Relaxed structures: amorphous Y37Al36Hf27 oxide

A learned potential made each cell by melting and quenching, and DFT then relaxed it at 0 K.

A cell of the glass, with its volume free (Al14Hf10O62Y14), relaxed in r2SCAN+rVV10:
100
Lattice="10.9021 0 0 0 10.9021 0 0 0 10.9021" pbc="T T T"
O 7.09 0.205 0.156
Hf 4.276 4.903 0.281
Hf 6.669 6.93 0.289
O 5.366 8.597 0.383
Y 9.588 4.572 0.456
O 1.222 0.726 0.975
Hf 10.016 1.147 1.228
Hf 9.74 8.703 1.183
O 1.976 6.589 1.436
O 8.485 2.55 1.461
O 5.104 6.256 1.536
O 0.379 3.652 1.747
O 3.192 3.747 1.74
O 5.821 3.237 1.813
Al 1.735 4.84 1.768
O 10.076 6.643 1.756
O 7.709 7.858 1.842
Y 3.655 7.97 1.88
O 7.942 5.157 2.015
O 8.865 10.393 1.996
Y 6.606 10.02 2.128
O 0.501 9.36 2.261
Al 7.422 3.556 2.497
Al 1.558 0.08 2.598
O 3.053 9.997 2.787
O 5.263 0.805 2.935
Al 8.599 6.632 2.851
Hf 4.21 2.475 2.973
O 10.804 1.023 3.088
O 2.446 1.579 3.317
Y 0.705 7.15 3.41
O 1.564 5.106 3.521
O 5.293 8.526 3.564
O 9.476 8.125 3.752
Y 0.85 3.089 3.909
O 2.678 7.782 4.144
Y 9.477 10.4 4.129
O 7.399 10.584 4.123
O 7.539 3.221 4.224
O 8.443 6.026 4.523
Hf 3.657 9.518 4.643
O 4.599 2.942 4.839
O 5.791 5.656 4.877
Al 5.803 7.388 4.86
Y 6.158 1.128 4.985
Al 7.29 4.794 5.089
O 10.402 3.988 5.275
O 10.49 1.057 5.728
O 0.277 6.749 5.657
O 2.024 10.225 5.654
Hf 9.263 7.532 5.815
O 4.508 7.902 6.032
O 7.133 7.965 5.96
Hf 9.266 2.684 6.131
Y 2.622 6.674 6.095
O 10.034 9.361 6.064
O 4.906 10.526 6.053
O 2.412 4.552 6.216
Al 3.907 3.667 6.311
O 7.694 1.379 6.444
Al 0.4 10.522 6.447
O 7.93 4.28 6.648
O 3.532 2.236 7.315
Y 0.192 5.179 7.341
Hf 5.906 8.724 7.475
Y 3.144 0.115 7.645
O 5.086 4.237 7.578
O 9.251 6.804 7.746
O 10.264 3.098 7.79
Al 7.263 0.807 7.986
O 1.744 6.672 8.086
O 0.983 10.479 8.051
O 7.173 10.007 8.342
Al 4.65 2.805 8.542
Y 7.105 5.212 8.472
O 4.22 9.247 8.468
O 5.976 1.7 8.691
O 6.106 7.367 8.929
O 8.701 0.923 8.975
Al 9.516 2.436 9.192
Al 9.556 7.142 9.507
O 2.715 0.792 9.646
O 10.736 5.625 9.631
O 8.214 3.498 9.683
Al 4.29 8.223 9.883
Al 8.248 10.292 9.946
O 3.805 6.489 9.998
Hf 1.666 6.658 10.104
O 4.295 3.024 10.237
Y 1.212 10.132 10.166
O 8.319 6.114 10.261
O 8.434 8.546 10.304
O 6.101 4.975 10.408
O 0.031 8.045 10.352
O 10.62 2.393 10.501
O 2.088 4.709 10.701
O 2.685 8.572 10.656
O 9.958 10.503 10.75
Y 6.613 2.315 10.796
Y 2.035 2.455 10.784

A cell of the glass, with its volume free (Al14Hf10O62Y14), relaxed in r2SCAN+rVV10:
100
Lattice="10.7901 0 0 0 10.7901 0 0 0 10.7901" pbc="T T T"
Y 6.214 5.6 0.085
O 5.102 7.6 0.162
Y 1.474 6.391 0.34
Y 5.98 10.116 0.326
O 7.971 6.812 0.568
Al 2.891 2.448 0.652
O 7.074 1.197 0.792
O 7 3.854 1.053
O 10.12 4.515 1.07
O 1.638 10.411 1.213
O 4.014 1.229 1.259
O 3.938 3.779 1.283
O 9.568 10.487 1.356
O 1.323 2.342 1.486
O 4.248 9.451 1.613
O 0.265 7.507 1.798
Al 4.627 7.767 1.921
O 9.412 2.078 2.031
Al 8.135 0.616 2.115
Y 5.779 2.526 2.14
Al 0.502 3.761 2.114
O 3.014 7.043 2.103
O 1.687 5.015 2.202
Y 9.23 6.279 2.18
Al 3.232 10.724 2.211
Hf 0.25 0.767 2.32
O 5.346 6.124 2.271
O 7.212 9.893 2.33
Hf 3.626 5.096 2.805
O 1.949 0.481 3.541
Hf 1.351 7.329 3.465
O 7.505 1.537 3.597
O 8.168 4.728 3.592
O 5.462 8.309 3.656
Al 7.165 8.913 3.737
O 4.302 0.199 3.774
O 0.12 3.272 3.769
O 8.117 7.44 3.755
Hf 8.918 3 3.912
O 5.246 4.184 3.924
O 10.782 6.03 4.133
O 10.223 0.423 4.189
Y 6.461 6.037 4.295
O 2.949 3.165 4.373
O 2.747 6.02 4.538
O 2.73 8.729 4.535
O 0.139 8.578 4.573
Al 4.396 9.418 4.567
Al 3.276 1.391 4.694
Y 1.245 4.499 5.313
Hf 1.041 10.227 5.253
Al 4.425 3.613 5.354
O 7.462 9.425 5.402
O 4.815 1.929 5.621
Y 9.481 7.134 5.625
Y 8.614 0.454 5.817
O 8.901 2.666 5.915
O 5.075 6.721 5.884
O 2.349 0.817 6.083
O 7.581 5.865 6.338
Hf 3.101 7.362 6.343
O 4.528 9.462 6.332
O 10.078 5.176 6.604
O 3.963 4.528 6.753
O 10.557 0.04 6.928
O 6.441 3.643 6.943
O 1.55 6.252 6.873
O 1.72 9.006 6.962
Al 5.818 1.999 7.097
O 6.949 0.688 7.276
Hf 8.427 4.207 7.287
O 1.558 3.469 7.397
O 9.651 8.314 7.471
Y 6.438 9.275 7.5
Hf 5.748 5.757 7.577
Y 3.4 0.005 7.838
Al 0.23 9.37 7.974
O 3.994 7.149 8.142
O 4.495 1.923 8.25
Hf 0.546 5.176 8.297
Y 0.493 1.785 8.468
O 6.653 7.345 8.476
Hf 3.388 3.697 8.561
O 9.951 3.611 8.704
O 1.537 10.608 8.987
O 7.694 4.929 9.053
O 4.937 4.798 9.227
O 4.793 9.673 9.177
Y 8.69 7.464 9.438
O 2.135 5.001 9.562
O 10.627 6.429 9.629
Al 4.071 8.081 9.618
O 9.653 1.238 9.844
O 2.391 2.326 9.773
O 10.5 9.255 9.823
O 7.783 9.616 9.817
O 2.404 8.236 10.205
Al 9.241 10.428 10.39
Al 1.381 9.625 10.46
Y 8.745 3.165 10.714

A cell of the glass, with its volume free (Al14Hf11O64Y14), relaxed in r2SCAN+rVV10:
103
Lattice="10.9772 0 0 0 10.9772 0 0 0 10.9772" pbc="T T T"
Al 2.365 2.914 0.125
O 1.125 9.715 0.148
O 5.303 7.831 0.406
O 0.78 3.472 0.513
O 7.9 6.362 0.459
O 2.641 6.52 0.513
O 7.596 10.172 0.511
O 10.568 5.767 0.67
Y 7.245 3.915 1.063
Al 6.235 0.214 1.281
O 9.858 0.745 1.29
O 10.132 8.199 1.295
Hf 1.091 0.27 1.407
O 7.222 1.674 1.385
O 3.318 3.777 1.352
O 5.404 5.224 1.629
Y 3.377 8.34 1.723
Hf 6.306 7.071 1.949
Hf 9.066 9.747 1.916
Y 1.556 5.248 1.96
Hf 9.438 6.545 2.168
O 2.7 10.32 2.324
O 8.907 3.274 2.365
Al 8.702 1.528 2.497
O 7.725 8.378 2.637
Al 4.397 4.266 2.835
O 1.578 7.509 2.792
O 5.358 10.934 2.782
O 10.942 10.158 2.859
O 1.69 1.55 2.99
O 7.766 5.728 3.02
O 10.7 5.205 3.247
O 5.057 8.02 3.163
O 8.167 0.006 3.286
Hf 3.591 0.833 3.445
Al 0.441 8.574 3.537
O 3.077 5.21 3.606
O 4.464 2.633 3.653
Al 9.807 3.831 3.729
O 9.868 7.745 3.911
O 5.727 4.649 4.126
Y 6.479 9.688 4.215
O 9.839 2.069 4.332
Y 0.66 0.601 4.749
Al 7.243 5.324 4.758
O 0.858 9.38 5.018
O 8.742 4.247 5.115
O 2.964 0.636 5.29
O 7.005 1.876 5.346
Al 8.767 7.899 5.283
O 7.231 6.992 5.434
Hf 5.374 3.191 5.54
Hf 2.698 5.586 5.516
Al 8.597 2.504 5.561
O 5.4 10.746 5.781
O 8.208 9.468 5.919
O 1.127 4.496 6.057
O 3.638 3.965 6.227
O 6.575 4.687 6.467
O 4.115 6.661 6.539
O 1.621 7.079 6.648
Al 1.206 8.79 6.569
O 0.582 1.47 6.691
O 9.697 7.399 6.661
Al 3.867 10.886 6.789
O 2.873 9.408 6.883
O 8.759 2.035 7.241
Hf 6.748 0.638 7.251
Y 10.756 5.624 7.331
O 5.44 2.306 7.382
Hf 6.016 6.649 7.358
Y 2.131 2.946 7.5
O 0.089 9.617 7.638
Al 3.269 7.866 7.733
Al 10.388 1.806 7.908
Hf 9.174 8.978 7.887
O 2.983 0.962 8.05
O 5.171 10.72 8.203
O 0.021 3.375 8.418
O 4.877 7.99 8.419
O 7.434 7.688 8.547
O 7.91 10.389 8.531
Y 7.135 3.718 8.655
O 8.915 5.31 8.878
O 5.806 5.477 8.895
O 6.9 1.56 9.138
O 2.188 8.321 9.07
Y 1.545 10.548 9.128
O 0.662 5.719 9.24
O 10.522 0.759 9.288
Y 4.675 1.616 9.545
O 3.076 3.481 9.572
O 9.712 7.972 9.561
Al 8.418 6.765 9.748
Y 6.016 9.3 9.723
Hf 10.477 4.306 10.195
Y 8.599 0.947 10.314
O 8.713 3.242 10.42
O 5.76 3.473 10.497
Y 0.741 7.532 10.547
Y 4.334 5.233 10.557
O 2.294 1.179 10.947
O 5.1 10.97 10.967

A cell of the glass, with its volume free (Al13Hf10O62Y15), relaxed in r2SCAN+rVV10:
100
Lattice="10.8388 0 0 0 10.8388 0 0 0 10.8388" pbc="T T T"
Al 9.461 0.879 0.203
O 9.439 7.36 0.199
Hf 3.247 0.47 0.304
O 9.64 10.018 0.399
Al 3.425 5.666 0.538
O 4.741 4.517 0.606
O 4.042 9.217 0.566
O 8.031 1.666 0.901
Y 8.757 5.409 0.944
O 0.011 1.586 0.962
Hf 0.84 3.442 1.012
O 6.776 7.031 1.144
Al 6.408 1.023 1.179
Hf 0.307 7.571 1.165
Hf 5.898 8.792 1.205
O 0.401 5.553 1.478
O 1.35 9.202 1.631
Al 5.583 3.974 2.008
O 3.126 6.328 2.18
O 3.112 0.237 2.256
O 5.791 2.245 2.323
O 6.357 10.495 2.297
O 7.202 4.525 2.385
Y 0.808 0.271 2.518
O 1.789 2.592 2.7
O 10.153 3.828 2.723
Y 3.062 8.546 2.783
O 9.078 6.403 3.014
Y 8.337 2.654 3.144
O 5.305 8.351 3.187
Al 10.783 5.488 3.292
O 0.514 7.277 3.324
Y 6.915 6.613 3.387
O 4.554 4.287 3.468
O 10.034 1.278 3.593
Y 3.857 1.898 3.556
Al 3.156 5.355 3.685
O 7.919 8.597 3.973
O 1.511 4.872 4.138
O 10.559 9.628 4.242
Hf 6.288 9.955 4.358
Hf 9.668 7.747 4.54
Y 0.699 2.727 4.629
O 1.659 0.513 4.737
Al 9.529 0.1 4.77
O 7.782 0.484 4.79
O 2.647 8.681 4.823
O 4.641 0.269 4.975
O 9.117 3.143 5.173
O 7.272 5.394 5.222
O 10.178 5.644 5.206
O 3.627 6.137 5.228
O 2.989 2.694 5.401
Al 1.245 9.588 5.41
Al 8.78 4.742 5.89
Y 5.312 4.866 6.04
O 6.09 8.859 6.005
O 0.343 8.1 6.09
O 6.237 2.813 6.174
Y 1.428 6.065 6.175
O 10.037 0.51 6.397
Hf 3.032 0.938 6.411
O 8.686 7.599 6.473
Y 4.045 8.139 6.511
Y 8.217 1.758 6.658
O 2.021 10.075 6.959
O 5.718 6.679 7.296
Al 7.113 7.995 7.306
O 8.722 3.987 7.537
Al 10.137 7.737 7.494
O 1.705 1.815 7.679
Al 5.656 2.618 7.795
O 1.955 4.745 7.784
O 4.395 1.408 7.942
O 2.55 7.262 8.008
O 10.823 6.293 8.116
O 7.58 9.649 8.08
O 4.944 4.134 8.248
Y 0.428 0.157 8.357
O 4.482 9.187 8.431
O 7.04 1.941 8.621
O 10.196 9.046 8.623
Y 2.887 3.22 8.886
Y 5.933 10.698 8.897
Al 1.467 6.001 9.043
O 7.568 7.298 8.997
O 9.56 1.366 9.318
Hf 8.638 3.257 9.362
Y 5.945 5.876 9.477
Hf 3.039 8.463 9.615
O 2.134 10.31 9.815
Hf 8.613 8.855 9.871
O 7.424 4.479 10.272
O 4.177 6.874 10.338
O 2.121 4.827 10.433
O 1.462 7.31 10.378
O 10.069 3.889 10.592
O 6.937 9.805 10.672
O 5.142 0.956 10.776
O 2.367 2.236 10.833

A cell of the glass, with its volume free (Al14Hf10O62Y14), relaxed in r2SCAN+rVV10:
100
Lattice="10.7692 0 0 0 10.7692 0 0 0 10.7692" pbc="T T T"
O 4.535 1.312 0.133
Y 6.043 10.582 0.219
O 5.077 6.575 0.389
O 1.594 10.36 0.432
O 1.982 2.343 0.767
Al 4.288 8.142 0.939
Hf 0.856 8.565 0.9
O 10.156 0.94 1.024
Al 4.186 5.183 1.082
O 2.379 5.221 1.293
O 8.214 6.84 1.313
Al 1.083 0.985 1.367
O 4.98 3.663 1.494
O 8.285 3.602 1.684
Hf 8.459 1.673 1.807
Hf 9.614 5.082 1.846
O 2.738 7.903 1.766
Al 1.923 3.604 1.928
O 5.635 8.791 1.928
O 0.276 6.798 2.058
O 6.574 0.941 2.162
Al 1.96 6.527 2.548
O 0.021 9.364 2.546
O 0.336 3.913 2.567
Y 6.525 6.674 2.601
O 4.465 5.86 2.762
O 8.333 10.08 3.096
O 4.278 0.2 3.169
O 1.26 0.854 3.151
Y 5.049 2.235 3.168
O 2.937 3.416 3.375
O 8.654 5.834 3.533
Al 10.211 10.766 3.463
O 9.496 1.627 3.619
Hf 6.29 10.06 3.59
Y 9.425 8.084 3.719
Al 2.73 0.116 3.967
O 2.129 6.251 4.234
O 7.013 8.112 4.212
Hf 3.791 5.014 4.519
O 2.262 9.318 4.491
Y 1.007 2.821 4.714
O 5.425 3.822 4.709
O 6.417 0.789 4.909
O 10.112 10.159 5.13
Al 9.103 5.253 5.167
O 4.439 6.79 5.344
Al 3.368 8.287 5.316
O 2.8 1.088 5.446
O 8.356 3.563 5.354
O 10.714 4.551 5.361
O 4.932 9.273 5.482
O 9.935 6.997 5.588
Y 8.609 1.267 5.747
O 2.652 4.199 6.013
O 7.445 6.002 5.977
Hf 6.191 7.597 6.021
Hf 6.698 4.022 6.317
O 0.085 1.846 6.438
Y 1.178 5.986 6.377
Y 1.102 10.377 6.62
Y 4.814 0.634 6.733
O 2.281 7.981 6.684
O 6.619 2.187 7.114
O 7.418 8.768 7.123
O 5.154 4.854 7.411
Y 9.348 7.738 7.541
O 8.746 0.791 7.939
Hf 3.379 3.974 7.929
O 3.083 10.023 7.877
O 10.606 9.308 8.006
Al 0.274 2.447 8.108
O 7.772 4.387 8.119
O 5.271 7.697 8.109
O 3.85 2.079 8.182
O 10.524 5.902 8.153
O 2.772 6.018 8.226
O 1.439 3.717 8.469
Al 6.393 9.074 8.527
Hf 3.186 8.064 8.555
O 5.788 10.685 8.624
O 0.879 0.962 8.818
Hf 7.728 2.295 8.851
O 9.634 3.115 8.963
Al 9.259 4.964 9.021
Y 6.092 5.555 9.235
O 8.189 6.543 9.283
Y 2.939 0.546 9.632
Y 9.864 10.685 9.619
O 6.366 3.411 9.918
Y 1.343 5.49 9.851
O 3.915 4.376 10.046
O 1.792 7.665 9.997
O 7.266 8.907 10.041
O 4.147 9.148 10.282
O 7.89 1.091 10.56
Al 8.415 7.702 10.604
O 9.905 8.604 10.613
Al 4.882 2.961 10.652
O 10.057 5.136 10.653
